Relaxed surfaces of TeO3 (R-3c)

Miller indices refer to the conventional cell with roughly a = 4.9 Å, c = 13.0 Å. A slab's termination, or an adsorbate's site, needn't be the most stable one. Unless it was free, the lattice is the bulk crystal's, which may come from another functional.

A (01-15) slab (60 O and 20 Te atoms), relaxed in r2SCAN+rVV10:
80
Lattice="4.8981 0 0 0 16.601 0 0 0 25.3733" pbc="T T F"
O 0.038 1.362 6.332
O 3.259 5.197 7.247
O 0.263 8.14 7.441
Te 2.518 10.289 7.621
O 0.941 3.855 7.812
O 3.103 12.034 7.803
Te 0.026 2.243 7.856
O 0.724 10.597 7.982
O 4.267 7.572 8.095
O 1.689 15.613 8.221
O 3.23 2.699 8.465
Te 0.058 12.872 8.694
Te 2.542 4.577 8.774
O 4.004 14.473 8.994
O 1.566 6.212 9.053
O 0.771 1.442 9.347
O 3.162 9.647 9.312
O 4.082 5.095 9.842
O 1.568 13.383 9.833
Te 2.384 15.124 9.821
O 3.365 0.223 10.053
Te 0.055 6.769 10.067
O 0.884 8.496 10.171
O 4.235 12.053 10.295
O 1.808 3.872 10.423
O 3.324 7.461 10.808
O 0.885 15.796 10.888
Te 4.865 0.824 11.044
Te 2.469 9.173 11.022
O 1.575 10.856 11.133
O 4.025 2.549 11.222
O 3.146 14.542 11.556
O 0.756 6.206 11.712
O 1.56 1.544 11.847
O 4.033 9.857 11.87
Te 0.01 11.568 12.01
Te 2.467 3.198 12.155
O 0.854 13.227 12.402
O 3.326 4.898 12.477
O 4.115 0.246 12.687
O 1.769 8.546 12.687
O 3.326 12.194 12.897
O 0.854 3.865 12.971
Te 2.467 13.894 13.218
Te 0.01 5.524 13.363
O 4.033 7.235 13.503
O 1.56 15.548 13.526
O 0.756 10.887 13.661
O 3.146 2.55 13.817
O 1.575 6.236 14.24
O 4.025 14.543 14.151
Te 4.865 16.268 14.33
Te 2.469 7.919 14.352
O 0.885 1.296 14.485
O 3.324 9.631 14.565
O 1.808 13.22 14.95
O 4.235 5.039 15.078
O 0.884 8.596 15.202
O 3.365 0.269 15.32
Te 0.055 10.323 15.306
O 1.568 3.709 15.54
O 4.082 11.998 15.531
Te 2.384 1.968 15.552
O 0.771 15.65 16.027
O 3.162 7.445 16.061
O 1.566 10.881 16.321
O 4.004 2.619 16.379
Te 2.542 12.516 16.599
Te 0.058 4.22 16.679
O 3.23 14.394 16.909
O 1.689 1.479 17.152
O 4.267 9.52 17.279
O 0.724 6.495 17.391
Te 0.026 14.849 17.517
O 3.103 5.058 17.57
O 0.941 13.237 17.562
Te 2.518 6.803 17.753
O 0.263 8.953 17.932
O 3.259 11.895 18.126
O 0.038 15.731 19.041

A (21-31) slab (84 O and 28 Te atoms), relaxed in r2SCAN+rVV10:
112
Lattice="10.3757 0 0 -1.7489 10.9462 0 0 0 25.4975" pbc="T T F"
Te 2.925 3.539 7.081
O 3.026 5.296 7.278
O 0.842 7.946 7.291
O 5.139 7.988 7.461
O 7.7 7.464 7.699
O 4.549 2.856 7.935
O 8.139 3.533 7.902
O 8.825 6.66 7.933
O 9.325 2.893 7.973
Te 0.834 10.014 8.093
Te 5.981 9.999 8.098
O 1.65 2.838 8.399
O 0.365 5.174 8.422
O 5.838 5.165 8.366
O -0.828 10.878 8.58
O 4.389 10.903 8.591
O 7.172 2.675 8.672
Te 6.007 7.045 8.835
Te 0.32 7.045 8.87
O 3.627 0.276 9.238
O 8.809 0.271 9.232
Te 5.565 3.545 9.422
Te 0.213 3.545 9.484
O 2.089 6.718 9.637
O 0.608 8.881 9.563
O 6.098 8.856 9.581
O 3.318 9.072 10.026
O 7.32 6.513 10.099
O 3.87 4.088 10.173
O 4.671 6.714 10.193
O 8.523 9 10.185
Te 5.182 0.021 10.31
O 8.974 4.18 10.313
Te 8.599 10.927 10.303
O 5.405 1.899 10.421
O 0.172 1.881 10.463
O -0.441 6.729 10.606
O 1.314 4.284 10.843
O 6.381 4.278 10.987
Te 3.144 7.467 11.055
Te 8.343 7.474 11.35
O -0.142 10.722 11.3
O 5.051 10.695 11.298
O 2.805 2.111 11.637
O 7.898 2.125 11.687
Te 2.944 4.003 11.861
O 1.59 8.205 11.916
Te 8.009 4.022 11.957
O 2.476 10.84 11.961
O 7.642 10.83 11.972
O 3.043 5.888 12.126
O 6.737 8.189 12.066
O 8.185 5.876 12.4
O 4.144 8.283 12.519
Te 2.598 0.552 12.743
O -1.056 8.382 12.691
Te 7.777 0.544 12.754
O 9.683 3.661 12.806
O 4.483 3.759 12.979
O 0.442 6.166 13.097
O 1.89 3.853 13.432
O 5.584 6.154 13.371
O 0.985 1.212 13.525
O 6.151 1.202 13.537
Te 0.618 8.021 13.54
O 7.037 3.837 13.581
Te 5.683 8.039 13.637
O 0.729 9.917 13.811
O 5.821 9.931 13.86
Te 0.283 4.568 14.148
O 3.576 1.347 14.199
O 8.769 1.32 14.198
Te 5.483 4.575 14.442
O 2.245 7.764 14.51
O 7.312 7.758 14.654
O 9.068 5.313 14.892
O 8.455 10.161 15.035
O 3.221 10.143 15.076
Te 0.028 1.115 15.194
Te 5.194 1.075 15.188
O -0.348 7.862 15.185
O 0.104 3.042 15.313
O 3.956 5.328 15.304
O 4.756 7.954 15.325
O 1.307 5.529 15.399
O 5.309 2.97 15.471
O 2.528 3.186 15.917
O 8.019 3.161 15.934
O 6.538 5.325 15.861
Te 8.414 8.497 16.013
Te 3.062 8.497 16.076
O 1.567 0.825 16.266
O 6.749 0.82 16.26
Te 8.307 4.997 16.627
Te 2.619 4.997 16.662
O 1.455 9.367 16.825
O 4.238 1.139 16.907
O 9.455 1.165 16.917
O 2.788 6.877 17.132
O 8.262 6.868 17.075
O 6.977 9.204 17.099
Te 2.646 2.043 17.399
Te 7.792 2.028 17.405
O -0.699 9.149 17.525
O -0.199 5.382 17.564
O 0.488 8.509 17.595
O 4.078 9.186 17.563
O 0.927 4.578 17.798
O 3.488 4.054 18.037
O 7.785 4.096 18.206
O 5.601 6.746 18.22
Te 5.702 8.503 18.416

A (11-20) slab (30 O and 10 Te atoms), relaxed in r2SCAN+rVV10:
40
Lattice="5.1878 0 0 0.5633 7.1125 0 0 0 25.8173" pbc="T T F"
O 4.291 0.685 6.624
O 1.178 2.871 6.624
O 0.422 5.334 7.381
Te 5.119 0.041 8.054
Te 0.351 3.515 8.054
O 3.799 3.983 8.781
O 2.233 6.685 8.781
O 0.141 1.778 8.922
O 1.298 4.107 9.594
O 4.735 6.562 9.594
O 2.735 1.778 9.768
Te 2.571 0.005 10.451
Te 2.898 3.551 10.451
O 3.016 5.334 11.131
O 0.948 0.488 11.321
O 4.521 3.068 11.321
O 3.557 0.5 12.03
O 1.913 3.057 12.03
O 0.422 5.334 12.225
Te 0 0 12.909
Te 0.282 3.556 12.909
O 0.141 1.778 13.593
O 3.838 4.056 13.787
O 2.195 6.613 13.787
O 1.23 4.045 14.496
O 4.803 6.624 14.496
O 2.735 1.778 14.686
Te 2.853 3.561 15.367
Te 3.18 7.107 15.367
O 3.016 5.334 16.049
O 1.017 0.55 16.223
O 4.453 3.006 16.223
O 0.422 5.334 16.895
O 3.518 0.427 17.036
O 1.952 3.129 17.036
Te 5.4 3.598 17.763
Te 0.632 7.071 17.763
O 0.141 1.778 18.436
O 4.573 4.241 19.193
O 1.46 6.428 19.193

A (02-21) slab (60 O and 20 Te atoms), relaxed in r2SCAN+rVV10:
80
Lattice="4.8981 0 0 0 17.6256 0 0 0 24.8567" pbc="T T F"
O 0.944 1.574 6.808
O 2.647 9.936 6.923
Te 2.511 2.436 7.2
O 1.181 9.332 7.243
O 0.812 5.805 7.683
O 4.04 7.742 8.062
O 3.488 13.833 8.148
O 1.762 16.234 8.082
Te 0.039 17.449 8.104
O 3.279 1.043 8.163
Te 2.552 8.762 8.426
O 1.725 3.307 8.709
O 3.794 12.594 8.779
O 3.369 5.321 9.171
Te 0.105 6.345 9.228
O 0.965 14.092 9.328
Te 2.558 15.155 9.394
O 4.118 16.263 9.408
O 0.706 0.82 9.616
O 1.575 7.67 9.55
O 3.154 9.914 9.746
O 4.03 2.941 10.129
Te 2.47 4.048 10.293
O 1.409 11.729 10.277
O 0.936 5.164 10.492
Te 4.845 12.994 10.47
O 4.252 7.308 10.78
O 3.326 14.098 10.794
O 1.766 16.11 10.864
O 3.331 0.565 11.244
Te 0.012 1.629 11.234
O 1.59 2.722 11.343
O 0.865 9.448 11.349
Te 2.397 10.577 11.445
O 3.966 11.616 11.501
O 3.212 4.888 11.85
O 0.698 13.714 12.069
O 0.851 0.363 12.375
O 1.601 7.065 12.426
Te 0 8.132 12.428
O 3.297 9.199 12.43
Te 2.449 16.945 12.428
O 4.047 15.902 12.482
O 4.2 2.55 12.787
O 1.686 11.377 13.007
O 0.932 4.649 13.356
Te 2.501 5.687 13.412
O 4.033 6.817 13.508
O 3.308 13.542 13.514
Te 4.886 14.636 13.622
O 1.567 15.7 13.613
O 3.132 0.154 13.992
O 1.572 2.167 14.062
O 0.646 8.957 14.077
Te 0.053 3.271 14.387
O 3.962 11.1 14.364
O 3.489 4.535 14.58
Te 2.428 12.217 14.564
O 0.868 13.323 14.728
O 1.744 6.35 15.111
O 4.192 15.445 15.241
O 3.323 8.595 15.306
O 0.78 0.001 15.449
Te 2.34 1.109 15.463
O 3.933 2.172 15.528
Te 4.793 9.92 15.629
O 1.529 10.944 15.685
O 1.104 3.671 16.078
O 3.173 12.958 16.148
Te 2.346 7.502 16.431
O 1.41 2.432 16.708
O 1.619 15.221 16.693
O 3.136 0.03 16.775
O 0.858 8.523 16.795
Te 4.859 16.441 16.753
O 4.086 10.459 17.173
O 3.717 6.933 17.613
Te 2.387 13.828 17.657
O 2.251 6.329 17.933
O 3.954 14.691 18.048

A (10-10) slab (48 O and 16 Te atoms), relaxed in r2SCAN+rVV10:
64
Lattice="4.8981 0 0 0 13.048 0 0 0 24.3801" pbc="T T F"
O 3.173 2.775 6.01
O 1.725 9.299 6.01
O 0.854 1.125 7.23
O 0.749 5.575 7.165
O 4.044 7.649 7.23
O 4.149 12.099 7.165
Te 2.372 2.152 7.453
Te 2.526 8.676 7.453
Te 0.067 6.409 8.575
Te 4.831 12.933 8.575
O 3.354 1.213 8.698
O 1.676 3.394 8.653
O 1.544 7.737 8.698
O 3.222 9.918 8.653
O 3.317 5.418 8.762
O 1.582 11.942 8.762
O 0.68 1.072 9.968
O 4.218 7.596 9.968
Te 2.45 4.414 10.134
O 0.881 5.472 10.059
Te 2.448 10.938 10.134
O 4.017 11.996 10.059
O 4.008 3.297 10.162
O 0.89 9.82 10.162
Te 0.002 2.138 11.418
O 1.574 3.231 11.359
Te 4.896 8.662 11.418
O 3.324 9.755 11.359
O 3.154 5.459 11.547
O 1.744 11.983 11.547
O 3.314 1.092 11.612
O 1.585 7.616 11.612
O 0.865 1.083 12.768
O 4.193 3.24 12.833
O 4.034 7.607 12.768
O 0.705 9.764 12.833
Te 2.451 0.037 12.962
O 0.875 5.468 13.021
Te 2.447 6.561 12.962
O 4.023 11.992 13.021
Te 4.898 4.285 14.246
O 3.339 5.402 14.218
Te 0.001 10.809 14.246
O 1.559 11.926 14.218
O 1.568 3.226 14.321
O 3.33 9.75 14.321
O 3.129 1.103 14.412
O 1.769 7.627 14.412
O 4.031 3.281 15.618
O 0.867 9.805 15.618
O 0.905 0.962 15.683
O 0.773 5.305 15.727
O 3.993 7.486 15.683
O 4.125 11.829 15.727
Te 2.382 2.29 15.805
Te 2.516 8.814 15.805
Te 4.821 0.023 16.928
Te 0.077 6.547 16.928
O 3.303 1.05 17.15
O 1.595 7.574 17.15
O 1.7 3.123 17.215
O 3.198 9.647 17.215
O 4.174 5.924 18.37
O 0.724 12.448 18.37

A (01-12) slab (18 O and 6 Te atoms), relaxed in r2SCAN+rVV10:
24
Lattice="4.8981 0 0 0 5.1878 0 0 0 24.9287" pbc="T T F"
O 1.827 2.771 7.096
O 3.493 4.492 8.266
O 4.146 1.865 8.376
Te 2.463 2.856 8.751
Te 0.002 0.278 9.055
O 1.639 1.163 9.387
O 0.927 3.878 9.457
O 3.12 3.006 10.632
O 4.125 0.422 10.74
O 0.872 2.182 11.947
O 1.561 4.781 11.951
Te 0 0.563 12.464
Te 2.449 3.157 12.464
O 3.337 1.533 12.978
O 4.026 4.132 12.981
O 0.773 0.705 14.188
O 1.778 3.309 14.297
O 3.972 2.437 15.472
O 3.259 5.151 15.542
Te 4.896 0.849 15.874
Te 2.436 3.458 16.178
O 0.753 4.449 16.552
O 1.405 1.823 16.663
O 3.071 3.544 17.833

A (0001) slab (36 O and 12 Te atoms), relaxed in r2SCAN+rVV10:
48
Lattice="4.8981 0 0 0 8.4837 0 0 0 27.308" pbc="T T F"
O 4.842 2.837 6.63
O 2.442 5.75 6.909
O 3.023 0.119 7.068
Te 2.553 7.155 8.004
Te 4.853 2.816 8.385
O 1.452 8.39 9.141
O 1.643 3.003 9.158
O 3.973 4.232 9.226
O 4.121 1.379 9.299
O 4.03 7.077 9.285
O 1.706 5.767 9.423
Te 2.393 4.372 10.41
Te 0.004 8.379 10.354
O 3.308 0.088 11.419
O 0.871 1.285 11.401
O 3.094 2.865 11.398
O 0.829 4.334 11.513
O 3.321 5.595 11.537
O 0.698 7.081 11.562
Te 2.432 1.405 12.506
Te 4.886 5.667 12.619
O 4.019 1.526 13.571
O 1.561 2.722 13.605
O 1.776 0 13.654
O 4.164 4.242 13.654
O 1.561 5.762 13.703
O 4.019 6.958 13.737
Te 4.886 2.817 14.689
Te 2.432 7.079 14.802
O 0.698 1.403 15.746
O 3.321 2.889 15.771
O 0.829 4.15 15.795
O 3.094 5.619 15.91
O 0.871 7.199 15.907
O 3.308 8.395 15.889
Te 2.393 4.112 16.898
Te 0.004 0.105 16.954
O 1.706 2.717 17.885
O 4.03 1.407 18.023
O 4.121 7.105 18.009
O 3.973 4.252 18.082
O 1.452 0.093 18.167
O 1.643 5.481 18.15
Te 4.853 5.667 18.923
Te 2.553 1.329 19.304
O 3.023 8.365 20.24
O 2.442 2.733 20.399
O 4.842 5.647 20.678

A (21-31) slab (132 O and 44 Te atoms), relaxed in r2SCAN+rVV10 with the first 62 atoms held:
176
Lattice="10.3757 0 0 -1.7489 10.9462 0 0 0 31.8627" pbc="T T F"
O 4.497 3.724 12.923
O 9.685 3.724 12.923
O 0.422 6.141 13.272
O 5.61 6.141 13.272
O 0.972 1.232 13.495
O 6.16 1.232 13.495
Te 0.563 8.028 13.544
Te 5.751 8.028 13.544
O 1.903 3.878 13.594
O 7.091 3.878 13.594
O 0.704 9.915 13.817
O 5.892 9.915 13.817
O 3.566 1.386 14.166
O 8.754 1.386 14.166
Te 0.282 4.562 14.34
Te 5.47 4.562 14.34
O 2.185 7.738 14.514
O 7.373 7.738 14.514
O 3.298 10.155 14.863
O 8.486 10.155 14.863
Te 0 1.096 15.136
Te 5.188 1.096 15.136
O 3.848 5.246 15.087
O 9.036 5.246 15.087
O -0.409 7.892 15.185
O 4.779 7.892 15.185
O 0.141 2.983 15.408
O 5.329 2.983 15.408
O 1.254 5.4 15.757
O 6.442 5.4 15.757
Te 3.157 8.576 15.931
Te 8.345 8.576 15.931
O 1.622 0.806 16.106
O 6.81 0.806 16.106
O 2.735 3.223 16.454
O 7.923 3.223 16.454
Te 2.876 5.11 16.727
Te 8.063 5.11 16.727
O 1.536 9.26 16.678
O 6.723 9.26 16.678
O 4.216 0.96 16.776
O 9.403 0.96 16.776
O 3.016 6.997 17
O 8.204 6.997 17
O -1.058 9.414 17.348
O 4.129 9.414 17.348
Te 2.594 1.644 17.523
Te 7.782 1.644 17.523
O -0.691 4.82 17.697
O 4.497 4.82 17.697
O 0.422 7.237 18.046
O 5.61 7.237 18.046
O 0.972 2.328 18.269
O 6.16 2.328 18.269
Te 0.563 9.124 18.318
Te 5.751 9.124 18.318
O 1.903 4.974 18.368
O 7.091 4.974 18.368
O 2.453 0.065 18.591
O 7.641 0.065 18.591
O 3.566 2.482 18.94
O 8.754 2.482 18.94
Te 2.946 3.542 7.102
O 3.038 5.301 7.285
O 0.874 7.934 7.272
O 5.128 7.974 7.45
O 7.699 7.454 7.678
O 8.117 3.546 7.947
O 8.833 6.663 7.909
O 4.544 2.857 7.984
O 9.308 2.902 7.996
Te 0.85 10.019 8.085
Te 5.972 9.994 8.082
O 1.665 2.841 8.419
O 0.381 5.166 8.419
O 5.812 5.154 8.385
O -0.81 10.888 8.564
O 4.385 10.902 8.589
O 7.16 2.689 8.721
Te 0.342 7.041 8.846
Te 5.998 7.035 8.826
O 3.627 0.283 9.235
O 8.819 0.261 9.2
Te 0.222 3.542 9.487
Te 5.547 3.556 9.482
O 0.621 8.876 9.545
O 2.101 6.707 9.635
O 6.099 8.851 9.561
O 3.303 9.071 10.029
O 7.338 6.489 10.059
O 8.538 8.996 10.137
O 3.85 4.093 10.23
O 4.675 6.717 10.205
Te 5.179 0.018 10.31
O 9.009 4.195 10.337
Te 8.605 10.923 10.282
O 0.167 1.877 10.454
O 5.396 1.895 10.455
O -0.414 6.721 10.588
O 1.278 4.287 10.892
O 6.411 4.285 11.021
Te 3.137 7.462 11.064
Te 8.362 7.463 11.293
O -0.139 10.715 11.285
O 5.058 10.7 11.281
O 2.748 2.125 11.655
O 7.939 2.144 11.678
Te 2.887 4.006 11.92
O 1.559 8.166 11.922
O 7.645 10.832 11.945
Te 8.061 4.036 11.975
O 6.746 8.195 11.958
O 2.462 10.837 11.956
O 3.014 5.888 12.158
O 8.217 5.901 12.388
O 4.156 8.286 12.494
O -1.062 8.386 12.64
Te 2.587 0.547 12.74
Te 7.782 0.555 12.735
Te 0.289 5.659 19.123
Te 5.469 5.651 19.128
O 2.188 8.766 19.223
O 7.346 8.866 19.369
O 5.035 0.305 19.475
O 10.237 0.317 19.705
Te -0.011 2.2 19.943
Te 5.191 2.17 19.887
O 3.857 6.32 19.917
O 9.04 6.315 19.907
O -0.433 8.986 19.941
O 4.756 8.957 19.904
O 0.127 4.081 20.208
O 5.312 4.061 20.185
O 1.266 6.437 20.578
O 6.444 6.452 20.581
Te 3.14 9.689 20.57
O 6.84 1.92 20.841
Te 8.365 9.69 20.799
O 1.597 1.919 20.97
O 1.54 10.431 21.274
O 2.708 4.328 21.408
O 7.855 4.311 21.408
O 4.242 2.011 21.526
O 9.401 2.113 21.633
Te 2.897 6.229 21.581
Te 8.072 6.188 21.553
O 2.964 8.156 21.726
O 6.827 10.435 21.658
O 8.199 8.081 21.834
O 4.165 10.663 21.803
O -0.975 10.445 22.228
O 0.506 8.276 22.317
O 5.404 8.301 22.302
Te 2.654 2.664 22.376
Te 7.704 2.65 22.381
O -0.751 5.923 22.628
O 4.432 5.944 22.662
Te 0.784 10.111 23.016
Te 5.505 10.117 23.037
O 6.091 3.517 23.142
O 7.117 6.25 23.274
O 1.936 6.264 23.298
O 2.495 1.04 23.444
O 1.21 3.365 23.444
O 7.439 1.052 23.478
Te 0.276 7.133 23.778
Te 5.531 7.158 23.781
O 5.134 2.659 23.916
O 3.943 3.303 23.867
O 8.707 3.349 23.879
O 2.669 10.489 23.954
O 3.803 9.698 24.185
O 6.374 9.178 24.413
O 10.213 0.905 24.578
O 0.252 9.218 24.59
Te -0.071 2.664 24.761
